Relaxed structures: Pbca HfO2(011) on P21/c Mg3P2O8(011)

1 cell of HfO2(011) on 1 of Mg3P2O8(011), with [100] along [100]; the film is strained by +2.1% and −3.0% in the plane and +0.5% along its normal. The learned potential PET-MAD placed the film on the substrate, for up to three pairs of terminations. DFT then relaxed up to 6 Å on each side of the interface, with the rest of the substrate held and the rest of the film rigid, and the same atoms of each slab alone.

The strained slab of Pbca HfO2(011) alone (32 Hf and 64 O atoms), relaxed in r2SCAN+rVV10:
96
Lattice="5.07 0 0 -0.5206 11.0777 0 0 0 32" pbc="T T F"
O 3.659 8.095 6.935
O 0.712 2.262 7.115
Hf 4.697 3.828 7.634
O 0.74 5.508 7.737
Hf 2.302 9.295 7.689
O 3.33 5.467 7.816
O 3.616 0.046 7.869
O 0.604 10.589 8.05
Hf 2.048 1.345 8.331
O 2.944 3.152 8.341
Hf 4.452 7.001 8.421
O 1.15 8.022 8.669
Hf 2.064 4.934 9.322
O 3.418 8.882 9.399
O 0.307 3.729 9.479
Hf 4.324 10.701 9.642
O 3.451 1.166 10.089
O 0.953 1.293 10.118
O 3.261 6.472 10.186
O 0.708 6.291 10.395
O 1.033 9.905 10.622
Hf 1.827 8.011 10.701
Hf 4.593 2.679 11.034
O 2.77 3.804 10.973
Hf 2.237 0.46 11.709
O 3.64 10.495 11.709
Hf 4.419 6.162 12.03
O 0.131 4.292 12.181
O 0.554 7.878 12.363
O 3.105 7.941 12.456
O 0.836 1.92 12.567
O 3.382 2.002 12.687
O 2.556 5.595 12.916
Hf 2.032 3.659 12.979
Hf 4.353 9.405 13.298
O 1.144 10.432 13.283
O -0.021 6.181 14.069
Hf 1.84 7.205 14.055
Hf 4.686 1.876 14.376
O 3.64 11.018 14.437
O 3.336 3.535 14.67
O 0.812 3.617 14.789
O 3.087 8.67 14.899
O 0.546 8.724 14.998
O 1.544 1.236 15.208
Hf 1.774 10.418 15.309
Hf 4.501 5.043 15.64
O 2.537 6.064 15.61
O 4.066 1.85 16.389
Hf 2.105 2.874 16.36
Hf 4.307 8.572 16.689
O -0.008 6.68 16.789
O 0.465 10.27 17.002
O 2.993 10.321 17.101
O 0.724 4.3 17.212
O 3.27 4.382 17.332
Hf 1.92 6.038 17.625
O 2.444 7.974 17.561
Hf 4.761 0.707 17.944
O 1.553 1.734 17.928
O -0.132 8.561 18.715
Hf 1.728 9.585 18.7
Hf 4.574 4.256 19.021
O 4.048 2.32 19.082
O 3.224 5.914 19.316
O 0.7 5.997 19.434
O 2.975 11.05 19.545
O 0.955 0.026 19.644
O 1.404 3.616 19.822
Hf 2.181 1.74 19.971
Hf 4.364 7.457 20.295
O 2.447 8.502 20.296
O 3.835 4.109 21.03
Hf 2.012 5.237 20.96
Hf 4.249 10.975 21.306
O -0.016 9.082 21.385
O 0.827 1.613 21.612
O 3.341 1.44 21.816
O 0.578 6.623 21.886
O 3.147 6.746 21.913
Hf 1.756 8.289 22.359
O 1.226 4.182 22.518
O 2.656 10.108 22.611
Hf 4.537 2.978 22.678
O -0.139 10.961 23.337
Hf 2.147 0.908 23.586
O 3.671 4.757 23.674
Hf 4.564 6.568 23.681
O 0.413 8.403 23.976
O 2.993 7.861 24.132
O 3.269 2.448 24.187
O 0.792 2.4 24.266
Hf 3.782 9.694 24.314
Hf 1.908 4.081 24.357
O 0.833 5.652 24.892
O 2.427 10.899 25.076
